Relaxed structures: Bi2Sb2S3

One point defect at a time was put into Bi2Sb2S3: S vacancy (6-fold site); S-on-Sb antisite; Bi-on-Sb antisite. The perfect cell has 28 atoms. Its lattice was held, and the atoms relaxed.

Bi2Sb2S3 (R-3m), relaxed in r2SCAN+D4 (our DFT code):
{"group": "R-3m", "cell": {"a": 4.105, "c": 40.192}, "sites": [["Bi", "6c", 0, 0, 0.2883], ["S", "3a", 0, 0, 0], ["S", "6c", 0, 0, 0.413], ["Sb", "6c", 0, 0, 0.1469]]}

Bi2Sb2S3 (R-3m), relaxed in LDA (CP2K):
{"group": "R-3m", "cell": {"a": 4.094, "c": 37.436}, "sites": [["Bi", "6c", 0, 0, 0.2864], ["S", "3a", 0, 0, 0], ["S", "6c", 0, 0, 0.418], ["Sb", "6c", 0, 0, 0.1456]]}

A neutral S vacancy (6-fold site) in Bi2Sb2S3 (R-3m), 28-atom cell, relaxed in r2SCAN+D3(BJ) (our DFT code):
{"group": "R-3m", "cell": {"a": 8.209, "c": 39.759}, "sites": [["Bi", "6c", 0, 0, 0.2883], ["Bi", "18h", 0.0103, 0.5051, 0.7102], ["S", "6c", 0, 0, 0.4097], ["S", "9e", 0, 0.5, 0], ["S", "18h", 0.0031, 0.5015, 0.5869], ["Sb", "6c", 0, 0, 0.1475], ["Sb", "18h", 0.0018, 0.5009, 0.1464]]}

A neutral S vacancy (6-fold site) in Bi2Sb2S3 (R-3m), 28-atom cell, relaxed in rVV10 (our DFT code):
{"group": "R-3m", "cell": {"a": 8.394, "c": 39.201}, "sites": [["Bi", "6c", 0, 0, 0.2871], ["Bi", "18h", 0.0087, 0.5044, 0.7114], ["S", "6c", 0, 0, 0.4126], ["S", "9e", 0, 0.5, 0], ["S", "18h", 0.0031, 0.5016, 0.5849], ["Sb", "6c", 0, 0, 0.147], ["Sb", "18h", 0.0019, 0.5009, 0.1457]]}

A neutral S vacancy (6-fold site) in Bi2Sb2S3 (R-3m), 28-atom cell, relaxed in r2SCAN+D4 (our DFT code):
{"group": "R-3m", "cell": {"a": 8.211, "c": 40.192}, "sites": [["Bi", "6c", 0, 0, 0.2886], ["Bi", "18h", 0.0101, 0.505, 0.7099], ["S", "6c", 0, 0, 0.409], ["S", "9e", 0, 0.5, 0], ["S", "18h", 0.0031, 0.5016, 0.5876], ["Sb", "6c", 0, 0, 0.1476], ["Sb", "18h", 0.0017, 0.5008, 0.1466]]}

A neutral S vacancy (6-fold site) in Bi2Sb2S3 (R-3m), 28-atom cell, relaxed in LDA (CP2K):
{"group": "R-3m", "cell": {"a": 8.188, "c": 37.436}, "sites": [["Bi", "6c", 0, 0, 0.2866], ["Bi", "18h", 0.0098, 0.5049, 0.7121], ["S", "6c", 0, 0, 0.4151], ["S", "9e", 0, 0.5, 0], ["S", "18h", 0.0018, 0.5009, 0.5823], ["Sb", "6c", 0, 0, 0.1464], ["Sb", "18h", 0.0018, 0.5009, 0.1451]]}

A neutral S-on-Sb antisite in Bi2Sb2S3 (R-3m), 28-atom cell, relaxed in r2SCAN+D3(BJ) (our DFT code):
{"group": "R3m", "cell": {"a": 8.209, "c": 39.759}, "sites": [["Bi", "3a", 0, 0, 0.2881], ["Bi", "3a", 0, 0, 0.7115], ["Bi", "9b", 0.1668, 0.3336, 0.0465], ["Bi", "9b", 0.1672, 0.3344, 0.6221], ["S", "3a", 0, 0, 0.0019], ["S", "3a", 0, 0, 0.4176], ["S", "3a", 0, 0, 0.5874], ["S", "3a", 0, 0, 0.8412], ["S", "9b", 0.0008, 0.5004, 0.0011], ["S", "9b", 0.0013, 0.5007, 0.5871], ["S", "9b", 0.1668, 0.3336, 0.7477], ["Sb", "3a", 0, 0, 0.1459], ["Sb", "9b", 0.1668, 0.3336, 0.1861], ["Sb", "9b", 0.167, 0.334, 0.4782]]}

A neutral S-on-Sb antisite in Bi2Sb2S3 (R-3m), 28-atom cell, relaxed in rVV10 (our DFT code):
{"group": "R3m", "cell": {"a": 8.394, "c": 39.201}, "sites": [["Bi", "3a", 0, 0, 0.2871], ["Bi", "3a", 0, 0, 0.7126], ["Bi", "9b", 0, 0.5, 0.7138], ["Bi", "9b", 0.1673, 0.3347, 0.6205], ["S", "3a", 0, 0, 0.0014], ["S", "3a", 0, 0, 0.4191], ["S", "3a", 0, 0, 0.5847], ["S", "3a", 0, 0, 0.8425], ["S", "9b", 0.0007, 0.5003, 0.4162], ["S", "9b", 0.0017, 0.5008, 0.5846], ["S", "9b", 0.0024, 0.5012, 0.0008], ["Sb", "3a", 0, 0, 0.1462], ["Sb", "9b", 0.0006, 0.5003, 0.8543], ["Sb", "9b", 0.1678, 0.3355, 0.4785]]}

A neutral S-on-Sb antisite in Bi2Sb2S3 (R-3m), 28-atom cell, relaxed in r2SCAN+D4 (our DFT code):
{"group": "R3m", "cell": {"a": 8.211, "c": 40.192}, "sites": [["Bi", "3a", 0, 0, 0.2885], ["Bi", "3a", 0, 0, 0.7112], ["Bi", "9b", 0.1667, 0.3335, 0.0463], ["Bi", "9b", 0.1671, 0.3342, 0.6226], ["S", "3a", 0, 0, 0.002], ["S", "3a", 0, 0, 0.417], ["S", "3a", 0, 0, 0.5882], ["S", "3a", 0, 0, 0.8407], ["S", "9b", 0.0002, 0.5001, 0.0012], ["S", "9b", 0.0008, 0.5004, 0.5879], ["S", "9b", 0.1669, 0.3339, 0.7471], ["Sb", "3a", 0, 0, 0.1459], ["Sb", "9b", 0.1669, 0.3337, 0.4781], ["Sb", "9b", 0.1669, 0.3338, 0.1857]]}

A neutral S-on-Sb antisite in Bi2Sb2S3 (R-3m), 28-atom cell, relaxed in LDA (CP2K):
{"group": "R3m", "cell": {"a": 8.188, "c": 37.436}, "sites": [["Bi", "3a", 0, 0, 0.2866], ["Bi", "3a", 0, 0, 0.7135], ["Bi", "9b", 0.0001, 0.5, 0.7143], ["Bi", "9b", 0.1673, 0.3346, 0.6198], ["S", "3a", 0, 0, 0.0013], ["S", "3a", 0, 0, 0.4213], ["S", "3a", 0, 0, 0.5823], ["S", "3a", 0, 0, 0.8431], ["S", "9b", 0.0013, 0.5006, 0.5822], ["S", "9b", 0.0018, 0.5009, 0.4187], ["S", "9b", 0.003, 0.5015, 0.0008], ["Sb", "3a", 0, 0, 0.1458], ["Sb", "9b", 0.0008, 0.5004, 0.855], ["Sb", "9b", 0.1676, 0.3353, 0.4779]]}

A neutral Bi-on-Sb antisite in Bi2Sb2S3 (R-3m), 28-atom cell, relaxed in r2SCAN+D3(BJ) (our DFT code):
{"group": "R3m", "cell": {"a": 8.209, "c": 39.759}, "sites": [["Bi", "3a", 0, 0, 0.2881], ["Bi", "3a", 0, 0, 0.7122], ["Bi", "3a", 0, 0, 0.8558], ["Bi", "9b", 0.0004, 0.5002, 0.2882], ["Bi", "9b", 0.1667, 0.3334, 0.0454], ["S", "3a", 0, 0, 0.0001], ["S", "3a", 0, 0, 0.4137], ["S", "3a", 0, 0, 0.5864], ["S", "9b", 0.0005, 0.5002, 0.4137], ["S", "9b", 0.0011, 0.5005, 0.5864], ["S", "9b", 0.0012, 0.5006, 0.9999], ["Sb", "3a", 0, 0, 0.1463], ["Sb", "9b", 0.0011, 0.5005, 0.1463], ["Sb", "9b", 0.1671, 0.3343, 0.1859]]}

A neutral Bi-on-Sb antisite in Bi2Sb2S3 (R-3m), 28-atom cell, relaxed in rVV10 (our DFT code):
{"group": "R3m", "cell": {"a": 8.394, "c": 39.201}, "sites": [["Bi", "3a", 0, 0, 0.2871], ["Bi", "3a", 0, 0, 0.7131], ["Bi", "3a", 0, 0, 0.8561], ["Bi", "9b", 0.0003, 0.5001, 0.713], ["Bi", "9b", 0.0007, 0.5004, 0.2872], ["S", "3a", 0, 0, 0], ["S", "3a", 0, 0, 0.4155], ["S", "3a", 0, 0, 0.5843], ["S", "9b", 0.0001, 0.5001, 0.5845], ["S", "9b", 0.1668, 0.3336, 0.3333], ["S", "9b", 0.1668, 0.3336, 0.749], ["Sb", "3a", 0, 0, 0.1459], ["Sb", "9b", 0.0018, 0.5009, 0.1456], ["Sb", "9b", 0.1673, 0.3346, 0.1866]]}

A neutral Bi-on-Sb antisite in Bi2Sb2S3 (R-3m), 28-atom cell, relaxed in r2SCAN+D4 (our DFT code):
{"group": "R3m", "cell": {"a": 8.211, "c": 40.192}, "sites": [["Bi", "3a", 0, 0, 0.2884], ["Bi", "3a", 0, 0, 0.7118], ["Bi", "3a", 0, 0, 0.8557], ["Bi", "9b", 0.0003, 0.5002, 0.2885], ["Bi", "9b", 0.1667, 0.3335, 0.045], ["S", "3a", 0, 0, 0.0001], ["S", "3a", 0, 0, 0.413], ["S", "3a", 0, 0, 0.5871], ["S", "9b", 0.0006, 0.5003, 0.413], ["S", "9b", 0.0012, 0.5006, 0.5871], ["S", "9b", 0.0014, 0.5007, 0.9999], ["Sb", "3a", 0, 0, 0.1465], ["Sb", "9b", 0.0008, 0.5004, 0.1465], ["Sb", "9b", 0.1671, 0.3342, 0.1858]]}

A neutral Bi-on-Sb antisite in Bi2Sb2S3 (R-3m), 28-atom cell, relaxed in LDA (CP2K):
{"group": "R3m", "cell": {"a": 8.188, "c": 37.436}, "sites": [["Bi", "3a", 0, 0, 0.2869], ["Bi", "3a", 0, 0, 0.7138], ["Bi", "3a", 0, 0, 0.8558], ["Bi", "9b", 0.0003, 0.5001, 0.7136], ["Bi", "9b", 0.0005, 0.5003, 0.2866], ["S", "3a", 0, 0, 0.0001], ["S", "3a", 0, 0, 0.4179], ["S", "3a", 0, 0, 0.582], ["S", "9b", 0.0001, 0.5, 0.0001], ["S", "9b", 0.1667, 0.3333, 0.7514], ["S", "9b", 0.1669, 0.3337, 0.9157], ["Sb", "3a", 0, 0, 0.1453], ["Sb", "9b", 0.0025, 0.5013, 0.1449], ["Sb", "9b", 0.1673, 0.3345, 0.1871]]}
